Relaxed structures from a DFT study of an O vacancy in a stack of amorphous HfO2 between TiN(001) electrodes with 5.2 more O per nm²

They can include metastable forms and reference structures, such as a clean host or a free molecule. Learned potentials proposed many of the starting structures, and made any amorphous part.

A periodic cell (Hf53N65O117Ti65), relaxed in HSE06:
300
Lattice="10.79 0 0 0 10.79 0 0.7237 -0.3621 28.615" pbc="T T T"
Ti 1.74 1.538 0.03
Ti 0.918 5.569 0.021
Ti 5.166 6.481 0.03
Ti 10.078 3.104 0.105
Ti 3.379 3.961 0.053
N 9.658 5.208 0.109
N 2.965 6.071 0.142
N 7.19 6.883 0.142
Ti 2.425 8.128 0.09
N 8.833 9.382 0.139
N 2.065 10.186 0.058
Ti 4.363 10.666 0.067
N 6.317 0.281 0.217
N 3.839 1.911 0.176
N 7.948 2.712 0.221
N 1.326 3.543 0.213
N 5.512 4.434 0.239
N 0.507 7.688 0.203
N 4.751 8.587 0.19
N 10.42 1.099 0.261
N 8.396 0.662 2.236
N 1.75 1.486 2.203
N 5.902 2.331 2.182
Ti 7.92 2.732 2.248
N 10.05 3.157 2.206
N 3.413 3.99 2.194
N 7.58 4.821 2.2
N 0.923 5.638 2.197
N 5.085 6.497 2.203
N 9.22 7.304 2.193
Ti 0.467 7.736 2.249
N 2.572 8.158 2.165
Ti 4.677 8.6 2.225
N 6.761 8.974 2.205
Ti 8.864 9.387 2.245
N 0.073 9.804 2.24
Ti 2.064 10.179 2.223
N 4.241 10.631 2.177
Ti 6.396 0.31 2.254
Ti 10.386 1.046 2.262
Ti 3.902 1.888 2.266
Ti 1.367 3.569 2.298
Ti 5.497 4.375 2.267
Ti 9.656 5.252 2.271
Ti 2.961 6.103 2.253
Ti 7.196 6.879 2.275
N 6.316 0.26 4.347
Ti 1.738 1.525 4.32
N 3.826 1.924 4.341
Ti 5.901 2.342 4.344
N 7.985 2.745 4.347
Ti 10.077 3.119 4.321
Ti 3.39 3.984 4.309
N 5.497 4.411 4.341
Ti 7.594 4.86 4.335
N 9.636 5.241 4.337
Ti 0.891 5.613 4.316
N 3 6.063 4.317
Ti 5.121 6.501 4.341
N 7.16 6.904 4.316
N 0.5 7.737 4.343
Ti 2.616 8.152 4.317
N 4.659 8.566 4.311
Ti 6.715 8.95 4.345
N 8.803 9.401 4.337
N 2.171 10.227 4.309
Ti 4.231 10.639 4.293
Ti 8.405 0.649 4.374
N 10.462 1.086 4.353
N 1.334 3.58 4.356
Ti 9.18 7.353 4.367
Ti 10.878 9.86 4.383
Ti 10.444 1.129 6.436
Ti 3.864 1.892 6.433
Ti 7.953 2.738 6.447
Ti 1.373 3.593 6.407
Ti 5.48 4.322 6.403
Ti 9.677 5.221 6.42
Ti 2.953 6.076 6.39
N 5.077 6.484 6.429
Ti 7.17 6.892 6.37
Ti 0.53 7.74 6.435
Ti 4.624 8.645 6.382
Ti 8.81 9.432 6.433
Ti 2.166 10.236 6.412
N 4.244 10.646 6.435
Ti 6.316 0.313 6.457
N 8.392 0.685 6.502
N 1.756 1.522 6.476
N 5.903 2.326 6.498
N 10.062 3.173 6.457
N 3.419 3.988 6.465
N 7.57 4.827 6.466
N 0.921 5.656 6.465
N 9.224 7.338 6.488
N 2.588 8.164 6.46
N 6.722 8.986 6.487
N 10.885 9.832 6.501
N 9.625 5.262 8.444
N 2.965 6.055 8.409
N 7.157 6.903 8.444
N 6.306 0.274 8.542
N 10.495 1.122 8.505
N 3.827 1.937 8.476
N 7.963 2.765 8.479
N 1.358 3.606 8.529
N 5.539 4.376 8.511
Ti 5.123 6.456 8.465
N 0.532 7.787 8.528
N 4.623 8.573 8.493
N 8.777 9.414 8.529
N 2.195 10.25 8.468
Ti 7.622 4.868 8.642
Ti 9.143 7.399 8.608
Ti 2.661 8.142 8.577
Ti 10.954 9.9 8.623
Ti 0.933 5.626 8.688
Ti 6.636 8.927 8.71
Ti 8.402 0.661 8.787
Ti 1.755 1.566 8.778
Ti 5.923 2.339 8.789
Ti 10.062 3.164 8.844
Ti 3.386 3.985 8.797
Ti 4.206 -0.058 8.953
O 4.968 6.191 10.308
O 8.591 0.856 10.518
O 9.956 3.451 10.546
O 7.615 4.946 10.543
O 0.655 5.824 10.454
O 9.304 7.393 10.534
O 2.657 8.013 10.467
O 0.275 9.848 10.493
O 5.7 2.464 10.582
O 3.657 3.857 10.594
O 6.358 8.557 10.588
O 4.156 0.233 10.658
O 1.883 1.522 10.68
Hf 5.723 4.49 11.201
Hf 0.643 7.891 11.191
Hf 9.643 5.26 11.549
Hf 4.412 7.704 11.516
Hf 3.758 2.038 11.845
Hf 7.929 8.443 11.884
Hf 1.015 0.248 12.041
Hf 8.454 1.338 12.435
O 7.367 10.412 12.403
O 7.342 2.928 12.586
O 9.716 8.96 12.644
O 1.594 9.161 12.618
O 5.524 6.16 12.653
O 10.915 6.621 12.653
O 8.323 6.526 12.819
O 10.428 1.355 12.946
O 3.045 6.887 12.86
O 4.863 3.694 12.951
O 4.542 9.069 12.984
O 2.395 3.513 13.053
O 2.57 0.906 13.15
O 10.058 4.211 13.163
O 4.996 1.193 13.546
O 7.002 8.334 13.737
Hf 3.388 5.178 13.837
Hf 6.101 10.183 13.995
Hf 9.804 7.538 14.066
Hf 0.716 3.393 14.177
Hf 2.835 8.645 14.198
Hf 6.29 2.851 14.334
Hf 6.652 6.362 14.342
O 7.49 1.127 14.522
O 7.429 4.549 14.738
O 1.657 5.036 14.979
O 0.821 7.859 14.958
Hf 3.33 0.993 15.162
O 4.911 5.288 15.166
O 1.918 10.187 15.226
O 4.429 9.925 15.28
O 8.609 6.589 15.547
O 9.304 8.981 15.476
O 1.735 2.168 15.642
O 3.224 7.139 15.551
O 4.828 2.385 15.843
O 10.132 0.787 15.897
O 10.231 3.498 15.931
O 6.9 9.908 16.015
O 6.231 7.308 16.18
Hf 11.052 9.661 16.253
Hf 8.697 4.688 16.367
Hf 8.241 0.814 16.541
O 7.468 2.845 16.529
Hf 1.39 6.574 16.568
Hf 7.901 8.308 16.902
Hf 4.561 6.392 17.035
Hf 11.17 2.104 17.218
O 3.571 0.446 17.25
O 10.492 5.689 17.321
Hf 5.115 9.834 17.298
O 0.803 8.213 17.498
Hf 5.704 2.737 17.657
O 9.01 9.927 17.735
O 5.628 4.72 17.821
O 4.152 8.226 17.827
O 0.752 0.114 17.893
O 6.501 0.779 17.909
O 2.756 5.832 17.875
O 9.345 1.76 18.145
O 8.133 5.721 18.13
O 6.611 8.827 18.453
O 1.8 2.178 18.69
Hf 2.587 0.318 19.035
O 7.105 3.191 19.324
Hf 9.976 5.957 19.268
O 4.781 2.076 19.355
O 10.648 3.853 19.366
O 4.921 6.376 19.43
O 4.578 10.203 19.441
Hf 10.049 10.407 19.428
Hf 6.715 5.266 19.623
O 9.605 8.067 19.711
Hf 6.288 0.529 19.988
Hf 8.969 2.786 19.978
Hf 2.965 6.031 20.036
O 1.016 6.508 19.963
O 1.239 9.826 20.005
O 2.983 4.027 20.139
Hf 5.253 8.29 20.195
O 8.312 0.692 20.322
O 7.164 7.135 20.418
O 10.631 1.402 20.499
O 8.683 4.904 20.577
Hf 1.334 2.866 20.661
O 3.102 7.979 20.784
O 2.748 1.237 20.861
Hf 4.411 2.941 21.138
Hf 0.808 8.215 21.113
O 6.484 9.645 21.227
O 5.667 4.513 21.427
O 9.953 9.674 21.48
Hf 8.424 8.104 21.62
O 5.699 1.427 21.708
O 10.007 6.915 21.917
O 8.957 2.776 22.037
O 0.561 4.255 22.015
O 2.97 5.861 22.148
O 5.262 7.349 22.128
Hf 9.58 0.846 22.399
O 2.836 2.93 22.489
O 3.973 9.956 22.475
Hf 9.493 4.891 22.682
Hf 2.718 0.704 22.924
O 0.698 1.223 22.988
O 7.808 6.218 22.977
O 1.434 8.316 23.029
Hf 3.523 7.819 23.103
O 8.064 10.385 23.064
Hf 5.884 -0.086 23.202
Hf 5.955 5.617 23.206
Hf 2.008 4.683 23.506
O 4.243 1.253 24.114
O 10.903 5.703 24.187
O 6.71 1.364 24.426
O 6.488 3.945 24.393
O 9.274 3.887 24.443
O 3.91 4.397 24.416
O 9.466 1.135 24.536
O 9.688 8.726 24.524
O 6.518 9.28 24.541
O 1.909 -0.065 24.645
O 2.436 6.554 24.627
O 4.998 6.755 24.578
O 1.165 3.295 24.837
O 3.955 8.999 24.761
Hf 11.281 7.654 24.884
Hf 5.021 2.805 25.172
Hf 8.369 10.05 25.161
Hf 11.407 1.401 25.305
Hf 8.013 2.571 25.391
Hf 10.511 4.59 26.002
Hf 5.553 8.256 26.029
Hf 3.687 5.713 26.112
Hf 2.935 9.883 26.216
O 1.225 8.784 26.429
O 8.169 0.801 26.633
O 10.202 6.654 26.582
O 6.339 2.476 26.72
O 7.509 8.735 26.749
O 10.325 -0.23 26.763
O 2.249 1.023 26.806
O 10.595 2.646 26.819
O 4.107 3.752 26.799
O 8.511 4.24 26.772
O 1.699 5.201 26.777
O 5.663 6.242 26.844
O 4.92 10.127 26.832
O 3.579 7.75 26.866
Ti 11.314 9.593 28.121
Ti 9.054 0.413 28.205
Ti 9.974 6.883 28.408
Ti 6.579 2.039 28.5
Ti 8.299 4.467 28.558
Ti 7.531 8.583 28.593
